Relaxed surfaces of EuFe4P12 (Im-3)

Miller indices refer to the conventional cell with roughly a = 7.8 Å. A slab's termination, or an adsorbate's site, needn't be the most stable one. Unless it was free, the lattice is the bulk crystal's, which may come from another functional.

A (100) slab (2 Eu, 8 Fe and 24 P atoms, net moment 11 μB), relaxed in RPBE with the first 17 atoms held:
34
Lattice="7.8566 0 0 0 7.8566 0 0 0 22.1609" pbc="T T F"
Eu 0 0 6.542
P 1.127 2.801 6.509
P 6.729 2.801 6.509
P 1.127 5.055 6.509
P 6.729 5.055 6.509
P 3.928 2.847 7.818
P 3.928 5.01 7.818
P 2.837 0 7.885
P 5.019 0 7.885
Fe 1.964 1.964 8.444
Fe 5.892 1.964 8.444
Fe 1.964 5.892 8.444
Fe 5.892 5.892 8.444
P 1.156 3.928 9.228
P 6.701 3.928 9.228
P 0 1.181 9.253
P 0 6.676 9.253
Eu 3.928 3.928 10.426
P 2.731 1.158 10.45
P 5.126 1.158 10.45
P 2.731 6.699 10.45
P 5.126 6.699 10.45
P 0 1.14 11.609
P 0 6.717 11.609
P 1.147 3.928 11.669
P 6.71 3.928 11.669
Fe 2.01 1.932 12.351
Fe 5.847 1.932 12.351
Fe 2.01 5.925 12.351
Fe 5.847 5.925 12.351
P 2.787 0 13.028
P 5.07 0 13.028
P 3.928 2.815 13.048
P 3.928 5.042 13.048

A (100) slab (2 Eu, 8 Fe and 24 P atoms, net moment 10.8 μB), relaxed in RPBE with the first 17 atoms held:
34
Lattice="7.8566 0 0 0 7.8566 0 0 0 22.1609" pbc="T T F"
P 3.928 2.814 6.638
P 3.928 5.042 6.638
P 2.786 0 6.672
P 5.07 0 6.672
Fe 2.015 1.936 7.35
Fe 5.842 1.936 7.35
Fe 2.015 5.92 7.35
Fe 5.842 5.92 7.35
P 0 1.181 8.097
P 1.156 3.928 8.072
P 6.701 3.928 8.072
P 0 6.676 8.097
P 2.748 1.156 9.253
P 5.109 1.156 9.253
Eu 3.928 3.928 9.253
P 2.748 6.701 9.253
P 5.109 6.701 9.253
P 0 1.177 10.419
P 0 6.68 10.419
P 1.159 3.928 10.474
P 6.698 3.928 10.474
Fe 1.982 1.957 11.289
Fe 5.875 1.957 11.289
Fe 1.982 5.9 11.289
Fe 5.875 5.9 11.289
P 2.838 0 11.821
P 5.019 0 11.821
P 3.928 2.846 11.876
P 3.928 5.011 11.876
Eu 0 0 13.153
P 1.129 2.799 13.2
P 6.727 2.799 13.2
P 1.129 5.058 13.2
P 6.727 5.058 13.2

A (100) slab with H added as an adsorbate (2 Eu, 8 Fe, 1 H and 24 P atoms, net moment 12.8 μB), relaxed in RPBE with the first 17 atoms held:
35
Lattice="7.8566 0 0 0 7.8566 0 0 0 22.1609" pbc="T T F"
P 3.928 2.814 6.638
P 3.928 5.042 6.638
P 2.786 0 6.672
P 5.07 0 6.672
Fe 2.015 1.936 7.35
Fe 5.842 1.936 7.35
Fe 2.015 5.92 7.35
Fe 5.842 5.92 7.35
P 0 1.181 8.097
P 1.156 3.928 8.072
P 6.701 3.928 8.072
P 0 6.676 8.097
P 2.748 1.156 9.253
P 5.109 1.156 9.253
Eu 3.928 3.928 9.253
P 2.748 6.701 9.253
P 5.109 6.701 9.253
P 7.849 1.189 10.417
P 1.163 3.94 10.421
P 6.701 3.915 10.444
P 7.853 6.676 10.406
Fe 1.955 1.977 11.294
Fe 5.893 1.968 11.287
Fe 1.964 5.889 11.274
Fe 5.871 5.897 11.305
P 4.983 0.013 11.861
P 3.926 2.854 11.879
P 3.911 5.001 11.881
P 2.824 7.855 11.852
P 6.877 4.872 12.905
Eu 7.799 7.811 13.059
P 1.121 2.811 13.154
P 1.206 5.071 13.25
P 6.641 2.706 13.358
H 1.658 2.418 14.436

A (100) slab with CH3 added as an adsorbate (1 C, 2 Eu, 8 Fe, 3 H and 24 P atoms, net moment 12.8 μB), relaxed in RPBE with the first 17 atoms held:
38
Lattice="7.8566 0 0 0 7.8566 0 0 0 22.1609" pbc="T T F"
P 3.928 2.814 6.638
P 3.928 5.042 6.638
P 2.786 0 6.672
P 5.07 0 6.672
Fe 2.015 1.936 7.35
Fe 5.842 1.936 7.35
Fe 2.015 5.92 7.35
Fe 5.842 5.92 7.35
P 0 1.181 8.097
P 1.156 3.928 8.072
P 6.701 3.928 8.072
P 0 6.676 8.097
P 2.748 1.156 9.253
P 5.109 1.156 9.253
Eu 3.928 3.928 9.253
P 2.748 6.701 9.253
P 5.109 6.701 9.253
P 7.849 1.192 10.419
P 1.161 3.938 10.427
P 6.7 3.913 10.444
P 7.854 6.673 10.402
Fe 1.951 1.979 11.31
Fe 5.892 1.967 11.285
Fe 1.964 5.89 11.27
Fe 5.872 5.893 11.301
P 2.824 7.853 11.848
P 4.981 0.011 11.862
P 3.927 2.854 11.871
P 3.911 5.001 11.878
P 6.874 4.863 12.904
Eu 7.788 7.808 13.039
P 1.13 2.804 13.196
P 1.195 5.069 13.232
P 6.64 2.7 13.359
C 1.815 2.333 14.879
H 2.859 2.67 14.937
H 1.817 1.242 15.037
H 1.224 2.813 15.669

A (100) slab (2 Eu, 8 Fe and 24 P atoms, net moment 12.1 μB), relaxed in RPBE with the first 17 atoms held:
34
Lattice="7.8566 0 0 0 7.8566 0 0 0 22.1609" pbc="T T F"
P 3.928 2.814 6.638
P 3.928 5.042 6.638
P 2.786 0 6.672
P 5.07 0 6.672
Fe 2.015 1.936 7.35
Fe 5.842 1.936 7.35
Fe 2.015 5.92 7.35
Fe 5.842 5.92 7.35
P 0 1.181 8.097
P 1.156 3.928 8.072
P 6.701 3.928 8.072
P 0 6.676 8.097
P 2.748 1.156 9.253
P 5.109 1.156 9.253
Eu 3.928 3.928 9.253
P 2.748 6.701 9.253
P 5.109 6.701 9.253
P 7.845 1.189 10.424
P 7.852 6.688 10.414
P 1.162 3.93 10.452
P 6.697 3.909 10.455
Fe 1.951 1.976 11.31
Fe 5.865 1.962 11.277
Fe 1.969 5.896 11.274
Fe 5.871 5.902 11.303
P 2.824 0.001 11.821
P 4.997 0.012 11.862
P 3.916 2.851 11.875
P 3.915 5.008 11.882
P 6.914 4.86 12.86
Eu 0.017 0.011 13.115
P 1.162 2.746 13.291
P 6.649 2.729 13.312
P 1.202 5.055 13.253
